Relaxed surfaces of CaCo2Si2 (I4/mmm)

Miller indices refer to the conventional cell with roughly a = 3.9 Å, c = 9.8 Å. A slab's termination, or an adsorbate's site, needn't be the most stable one. Unless it was free, the lattice is the bulk crystal's, which may come from another functional.

A (001) slab with H added as an adsorbate (4 Ca, 8 Co, 1 H and 8 Si atoms), relaxed in RPBE with the first 13 atoms held:
21
Lattice="5.5519 0 0 0 5.5519 0 0 0 25.0321" pbc="T T F"
Ca 0 0 6.488
Si 2.776 0 7.64
Si 0 2.776 7.64
Co 1.403 1.403 8.784
Co 4.149 1.403 8.784
Co 1.403 4.149 8.784
Co 4.149 4.149 8.784
Si 0 0 9.925
Si 2.776 2.776 9.977
Ca 2.776 0 11.266
Ca 0 2.776 11.266
Si 0 0 12.555
Si 2.776 2.776 12.607
Co 1.361 1.391 13.763
Co 4.187 1.389 13.757
Co 1.361 4.161 13.763
Co 4.187 4.163 13.757
Si 2.774 0 14.851
Si 5.548 2.776 14.943
Ca 2.797 2.776 16.06
H 5.475 2.776 16.556

A (001) slab with H added as an adsorbate (4 Ca, 8 Co, 1 H and 8 Si atoms), relaxed in RPBE with the first 13 atoms held:
21
Lattice="5.5519 0 0 0 5.5519 0 0 0 25.0321" pbc="T T F"
Ca 0 0 6.488
Si 2.776 0 7.64
Si 0 2.776 7.64
Co 1.403 1.403 8.784
Co 4.149 1.403 8.784
Co 1.403 4.149 8.784
Co 4.149 4.149 8.784
Si 0 0 9.925
Si 2.776 2.776 9.977
Ca 2.776 0 11.266
Ca 0 2.776 11.266
Si 0 0 12.555
Si 2.776 2.776 12.607
Co 1.379 1.376 13.744
Co 1.373 4.179 13.722
Co 4.176 4.173 13.744
Co 4.185 1.367 13.786
Si 0.016 2.803 14.92
Si 2.749 5.536 14.92
H 4.349 1.203 15.34
Ca 2.772 2.78 16.058

A (001) slab with N added as an adsorbate (4 Ca, 8 Co, 1 N and 8 Si atoms), relaxed in RPBE with the first 13 atoms held:
21
Lattice="5.5519 0 0 0 5.5519 0 0 0 25.0321" pbc="T T F"
Ca 0 0 6.488
Si 2.776 0 7.64
Si 0 2.776 7.64
Co 1.403 1.403 8.784
Co 4.149 1.403 8.784
Co 1.403 4.149 8.784
Co 4.149 4.149 8.784
Si 0 0 9.925
Si 2.776 2.776 9.977
Ca 2.776 0 11.266
Ca 0 2.776 11.266
Si 0 0 12.555
Si 2.776 2.776 12.607
Co 1.405 1.357 13.731
Co 4.147 1.357 13.731
Co 1.389 4.183 13.707
Co 4.163 4.183 13.707
Si 0 2.76 14.767
Si 2.776 5.541 15.012
Ca 2.776 2.888 16.397
N 2.776 5.179 16.636

A (001) slab with N added as an adsorbate (4 Ca, 8 Co, 1 N and 8 Si atoms), relaxed in RPBE with the first 13 atoms held:
21
Lattice="5.5519 0 0 0 5.5519 0 0 0 25.0321" pbc="T T F"
Ca 0 0 6.488
Si 2.776 0 7.64
Si 0 2.776 7.64
Co 1.403 1.403 8.784
Co 4.149 1.403 8.784
Co 1.403 4.149 8.784
Co 4.149 4.149 8.784
Si 0 0 9.925
Si 2.776 2.776 9.977
Ca 2.776 0 11.266
Ca 0 2.776 11.266
Si 0 0 12.555
Si 2.776 2.776 12.607
Co 1.364 1.397 13.719
Co 4.188 1.397 13.719
Co 1.364 4.155 13.719
Co 4.188 4.155 13.719
Si 2.776 0 14.766
Si 0 2.776 15.006
Ca 2.776 2.776 16.383
N 0 2.776 16.67

A (001) slab (4 Ca, 8 Co and 8 Si atoms), relaxed in RPBE with the first 13 atoms held:
20
Lattice="5.5519 0 0 0 5.5519 0 0 0 25.0321" pbc="T T F"
Ca 0 0 6.488
Si 2.776 0 7.64
Si 0 2.776 7.64
Co 1.403 1.403 8.784
Co 4.149 1.403 8.784
Co 1.403 4.149 8.784
Co 4.149 4.149 8.784
Si 0 0 9.925
Si 2.776 2.776 9.977
Ca 2.776 0 11.266
Ca 0 2.776 11.266
Si 0 0 12.555
Si 2.776 2.776 12.607
Co 1.373 1.373 13.748
Co 4.179 1.373 13.748
Co 1.373 4.179 13.748
Co 4.179 4.179 13.748
Si 2.776 0 14.893
Si 0 2.776 14.893
Ca 2.776 2.776 16.042
